Relaxed structures: F-43m GaP(110) on C2/m MgV2O6(001)

3 cells of GaP(110) on 4 of MgV2O6(001), with [1-1-2] along [010]; the film is strained by +4.2% and −1.8% in the plane and −0.6% along its normal. The learned potential PET-MAD placed the film on the substrate, for up to three pairs of terminations. DFT then relaxed up to 6 Å on each side of the interface, with the rest of the substrate held and the rest of the film rigid, and the same atoms of each slab alone.

The interface (30 Ga, 12 Mg, 72 O, 30 P and 24 V atoms), relaxed in r2SCAN+rVV10:
168
Lattice="-6.9376 0 0 0 -9.2424 0 0 0 50.4" pbc="T T F"
O -5.202 -8.192 6.658
O -1.734 -8.192 6.658
O -6.937 -3.571 6.658
O -3.468 -3.571 6.658
V -6.934 -7.957 7.305
V -3.466 -7.957 7.305
V -5.2 -3.336 7.305
V -1.731 -3.336 7.305
O -6.933 -6.405 7.783
O -3.464 -6.405 7.783
O -5.199 -1.784 7.783
O -1.73 -1.784 7.783
O -6.934 -8.873 8.705
O -3.466 -8.873 8.705
O -5.2 -4.252 8.705
O -1.731 -4.252 8.705
Mg -3.472 -5.304 9.468
Mg -0.003 -5.304 9.468
Mg -5.207 -0.683 9.468
Mg -1.738 -0.683 9.468
O -5.202 -6.439 10.172
O -1.733 -6.439 10.172
O -6.936 -1.818 10.172
O -3.468 -1.818 10.172
O -5.202 -8.888 11.21
O -1.733 -8.888 11.21
O -6.936 -4.267 11.21
O -3.467 -4.267 11.21
V -5.202 -7.269 11.616
V -1.733 -7.269 11.616
V -6.936 -2.647 11.616
V -3.467 -2.647 11.616
O -3.469 -7.018 12.161
O 0 -7.018 12.161
O -5.203 -2.397 12.161
O -1.734 -2.397 12.161
O -5.203 -5.579 12.91
O -1.734 -5.579 12.91
O -3.469 -0.958 12.91
O 0 -0.958 12.91
V -3.469 -5.316 13.444
V 0 -5.316 13.444
V -5.203 -0.694 13.444
V -1.734 -0.694 13.444
O -5.203 -8.306 13.84
O -1.734 -8.306 13.84
O -3.469 -3.685 13.84
O 0 -3.685 13.84
O -3.469 -6.146 14.901
O 0 -6.146 14.901
O -5.203 -1.525 14.901
O -1.734 -1.525 14.901
Mg -5.203 -7.28 15.575
Mg -1.734 -7.28 15.575
Mg -3.469 -2.659 15.575
Mg 0 -2.659 15.575
O -3.469 -8.414 16.248
O 0 -8.414 16.248
O -5.203 -3.792 16.248
O -1.734 -3.792 16.248
O -5.203 -6.253 17.309
O -1.734 -6.253 17.309
O -3.469 -1.632 17.309
O 0 -1.632 17.309
V -5.203 -4.623 17.706
V -1.734 -4.623 17.706
V -3.469 -0.001 17.706
V 0 -0.001 17.706
O -5.203 -8.981 18.239
O -1.734 -8.981 18.239
O -3.469 -4.359 18.239
O 0 -4.359 18.239
O -3.469 -7.541 18.988
O 0 -7.541 18.988
O -5.203 -2.92 18.988
O -1.734 -2.92 18.988
V -5.195 -7.278 19.506
V -0.005 -2.658 19.518
V -3.469 -2.645 19.542
V -1.737 -7.312 19.551
O -1.773 -5.692 19.939
O -5.188 -5.648 19.87
O -0.008 -1.032 19.934
O -3.45 -1.041 19.984
O -1.75 -8.154 20.997
O -5.155 -8.068 20.976
O -3.459 -3.509 20.968
O -0.034 -3.474 20.962
Mg -5.249 -4.684 21.603
Mg -6.783 -0.006 21.631
Mg -1.781 -4.621 21.657
Mg -3.454 -9.18 21.816
O -0.071 -5.769 22.179
O -5.082 -1.079 22.363
O -3.555 -5.636 22.536
O -2.037 -1.047 22.813
O -5.288 -3.62 23.236
O -6.933 -8.238 23.286
O -1.673 -3.644 23.422
O -3.664 -8.036 23.635
V -0.113 -6.636 23.614
V -5.203 -2.074 23.719
V -3.472 -6.458 23.992
V -1.651 -2.135 24.023
O -6.826 -1.77 24.303
O -1.686 -6.376 24.381
O -5.591 -6.15 24.511
O -3.714 -2.071 24.78
P -5.886 -8.665 26.292
P -3.632 -5.366 26.344
Ga -5.718 -6.362 26.513
Ga -3.634 -3.007 26.49
P -1.468 -2.245 26.534
Ga -1.063 -0.015 26.907
P -0.184 -5.414 28.197
Ga -4.873 -9.207 28.308
Ga -2.468 -6.054 28.258
Ga -0.159 -3.09 28.291
P -4.882 -2.299 28.323
P -2.603 -8.382 28.354
Ga -1.347 -9.194 30.219
P -6.004 -8.445 30.224
Ga -5.974 -6.103 30.173
P -3.673 -5.371 30.184
Ga -3.659 -3.042 30.205
P -1.371 -2.304 30.182
Ga -4.818 -9.191 32.104
P -2.528 -8.45 32.105
Ga -2.505 -6.111 32.104
P -0.215 -5.37 32.105
Ga -0.193 -3.03 32.104
P -4.84 -2.289 32.105
Ga -1.349 -9.191 34.014
P -5.997 -8.45 34.015
Ga -5.974 -6.111 34.014
P -3.684 -5.37 34.015
Ga -3.662 -3.03 34.014
P -1.372 -2.289 34.015
Ga -4.818 -9.191 35.924
P -2.528 -8.45 35.925
Ga -2.505 -6.111 35.924
P -0.215 -5.37 35.925
Ga -0.193 -3.03 35.924
P -4.84 -2.289 35.925
Ga -1.349 -9.191 37.834
P -5.997 -8.45 37.834
Ga -5.974 -6.111 37.834
P -3.684 -5.37 37.834
Ga -3.662 -3.03 37.834
P -1.372 -2.289 37.834
Ga -4.803 -9.198 39.719
Ga -2.491 -6.117 39.719
Ga -0.178 -3.036 39.719
P -2.51 -8.463 39.754
P -0.197 -5.382 39.754
P -4.822 -2.302 39.754
P -6 -8.452 41.64
P -3.687 -5.371 41.64
P -1.374 -2.291 41.64
Ga -1.348 -9.199 41.714
Ga -5.973 -6.118 41.714
Ga -3.661 -3.037 41.714
Ga -2.182 -6.328 43.137
Ga -6.807 -3.247 43.137
Ga -4.494 -0.166 43.137
P -2.417 -8.542 43.734
P -0.105 -5.461 43.734
P -4.73 -2.38 43.734

The strained slab of F-43m GaP(110) alone (30 Ga and 30 P atoms), relaxed in r2SCAN+rVV10:
60
Lattice="-6.9376 0 0 0 -9.2424 0 0 0 30.72" pbc="T T F"
P -5.889 -8.53 6.594
P -3.576 -5.449 6.595
P -1.264 -2.369 6.596
Ga -5.653 -6.316 7.193
Ga -3.341 -3.235 7.194
Ga -1.028 -0.154 7.194
Ga -4.819 -9.186 8.616
Ga -2.507 -6.105 8.617
Ga -0.194 -3.025 8.618
P -2.533 -8.441 8.69
P -0.22 -5.361 8.691
P -4.846 -2.279 8.691
Ga -1.336 -9.183 10.612
P -5.981 -8.448 10.577
Ga -5.96 -6.103 10.612
P -3.669 -5.366 10.578
Ga -3.648 -3.021 10.612
P -1.356 -2.286 10.577
Ga -4.821 -9.178 12.496
P -2.531 -8.437 12.497
Ga -2.508 -6.097 12.496
P -0.218 -5.356 12.497
Ga -0.196 -3.017 12.496
P -4.843 -2.275 12.497
Ga -1.352 -9.178 14.406
P -6 -8.437 14.407
Ga -5.977 -6.097 14.406
P -3.687 -5.356 14.407
Ga -3.665 -3.017 14.406
P -1.375 -2.275 14.407
Ga -4.821 -9.178 16.316
P -2.531 -8.437 16.316
Ga -2.508 -6.097 16.316
P -0.218 -5.356 16.316
Ga -0.196 -3.017 16.316
P -4.843 -2.275 16.316
Ga -1.352 -9.178 18.226
P -6 -8.437 18.226
Ga -5.977 -6.097 18.226
P -3.687 -5.356 18.226
Ga -3.665 -3.017 18.226
P -1.375 -2.275 18.226
Ga -4.806 -9.184 20.111
P -2.513 -8.45 20.145
Ga -2.494 -6.103 20.111
P -0.2 -5.369 20.145
Ga -0.181 -3.023 20.111
P -4.825 -2.288 20.145
P -6.003 -8.439 22.032
P -3.69 -5.358 22.032
P -1.377 -2.277 22.032
Ga -1.351 -9.185 22.106
Ga -5.976 -6.105 22.106
Ga -3.664 -3.024 22.106
Ga -2.185 -6.314 23.529
Ga -6.81 -3.234 23.529
Ga -4.497 -0.153 23.529
P -2.42 -8.528 24.126
P -0.108 -5.448 24.126
P -4.733 -2.367 24.126
